Relaxed structures from a DFT study of a free-standing (210) film of 8 cation layers cut from antipolar orthorhombic (Pbca) ZrO2; indexed on a 10.1 × 5.3 × 5.1 Å cell, bare

They can include metastable forms, forms that only their symmetry keeps from distorting, and reference structures, such as a clean host or a free molecule. Many lattices were held, and may come from another functional. Learned potentials proposed many of the starting structures, and made any amorphous part.

A film (64 O and 32 Zr atoms), relaxed in r2SCAN+rVV10:
96
Lattice="5.0853 0 0 0 14.5656 0 0 0 27" pbc="T T F"
O 4.598 0.879 7.007
O 5.07 3.735 6.986
O 3.02 8.161 7.007
O 2.548 11.018 6.987
O 2.437 3.534 7.056
O 0.096 10.817 7.056
Zr 1.158 1.925 7.441
Zr 1.244 5.277 7.386
Zr 1.375 9.208 7.441
Zr 1.29 12.56 7.385
O 0.495 7.217 7.505
O 2.038 14.5 7.505
O 3.099 5.675 8.206
O 4.519 12.958 8.206
Zr 3.818 0.263 8.746
Zr 3.764 3.717 8.663
Zr 3.801 7.546 8.746
Zr 3.855 11 8.663
O 2.526 1.986 9.087
O 0.007 9.269 9.086
O 0.007 2.05 9.181
O 0.564 4.86 9.171
O 2.527 9.333 9.18
O 1.97 12.143 9.17
O 2.539 7.169 10.529
O 5.081 14.452 10.529
O 3.153 4.342 10.584
O 4.466 11.625 10.583
O 0.002 7.06 10.652
O 2.533 14.343 10.652
Zr 1.292 1.599 10.868
Zr 1.243 8.882 10.868
Zr 1.3 5.413 11.03
Zr 1.234 12.696 11.031
O 0.645 3.441 11.523
O 1.89 10.724 11.522
O 3.186 1.914 11.858
O 4.433 9.197 11.858
Zr 3.806 7.25 12.368
Zr 3.814 14.533 12.369
Zr 3.827 3.745 12.499
Zr 3.793 11.028 12.498
O 0.01 5.572 12.735
O 2.525 12.855 12.735
O 0.647 0.954 12.757
O 2.559 5.48 12.801
O 1.888 8.236 12.757
O 5.061 12.763 12.801
O 3.19 0.579 14.243
O 2.519 3.335 14.199
O 4.43 7.862 14.243
O 0.016 10.618 14.199
O 5.067 3.244 14.265
O 2.552 10.526 14.265
Zr 1.25 5.07 14.501
Zr 1.284 12.353 14.501
Zr 1.271 1.565 14.632
Zr 1.264 8.848 14.632
O 1.891 6.901 15.142
O 0.644 14.184 15.142
O 4.433 5.374 15.478
O 3.187 12.657 15.478
Zr 3.777 3.403 15.97
Zr 3.843 10.686 15.969
Zr 3.786 7.217 16.132
Zr 3.835 14.5 16.133
O 5.075 1.755 16.348
O 2.545 9.038 16.348
O 1.924 4.474 16.417
O 0.611 11.757 16.417
O 2.538 1.647 16.471
O 5.082 8.93 16.471
O 4.513 3.956 17.829
O 5.07 6.766 17.819
O 3.107 11.238 17.829
O 2.55 14.049 17.819
O 2.551 6.83 17.913
O 5.07 14.113 17.914
Zr 1.275 1.27 18.254
Zr 1.313 5.099 18.337
Zr 1.259 8.553 18.254
Zr 1.222 12.381 18.337
O 1.977 3.141 18.794
O 0.557 10.424 18.793
O 4.58 1.599 19.494
O 3.039 8.882 19.495
Zr 3.833 3.54 19.614
Zr 3.919 6.891 19.559
Zr 3.787 10.822 19.614
Zr 3.701 14.174 19.559
O 2.639 5.283 19.944
O 4.981 12.565 19.944
O 2.056 0.654 19.993
O 0.006 5.081 20.014
O 0.478 7.938 19.993
O 2.528 12.364 20.013
